Relaxed surfaces of VLi2O4H (P21)

Miller indices refer to the conventional cell with roughly a = 4.4 Å, b = 4.4 Å, c = 8.9 Å, beta = 98.9°. A slab's termination, or an adsorbate's site, needn't be the most stable one. Unless it was free, the lattice is the bulk crystal's, which may come from another functional.

A (001) slab (4 H, 8 Li, 16 O and 4 V atoms), relaxed in r2SCAN+rVV10:
32
Lattice="4.401 0 0 0 4.4049 0 0 0 31.336" pbc="T T F"
H 1.704 4.109 7.696
O 1.081 3.538 8.175
O 3.327 1.032 8.31
V 4.339 0.107 9.21
Li 2.157 2.271 9.169
O 0.913 1.104 10.201
O 3.396 3.479 10.189
Li 2.15 0.085 11.333
Li 4.352 2.294 11.369
O 3.13 1.295 12.502
O 1.18 3.281 12.51
Li 4.353 0.099 13.545
V 2.141 2.276 13.5
O 1.171 1.303 14.417
O 3.191 3.318 14.52
H 3.384 2.949 15.422
H 1.184 0.606 15.914
O 0.99 0.237 16.816
O 3.372 2.251 16.919
V 4.341 1.279 17.836
Li 2.152 3.456 17.791
O 3.381 0.274 18.826
O 0.93 2.26 18.834
Li 2.151 1.261 19.967
Li 4.351 3.47 20.003
O 1.195 0.075 21.147
O 3.113 2.451 21.135
V 2.138 3.448 22.127
Li 4.358 1.284 22.167
O 1.126 2.522 23.026
O 3.281 0.017 23.161
H 3.905 3.85 23.64
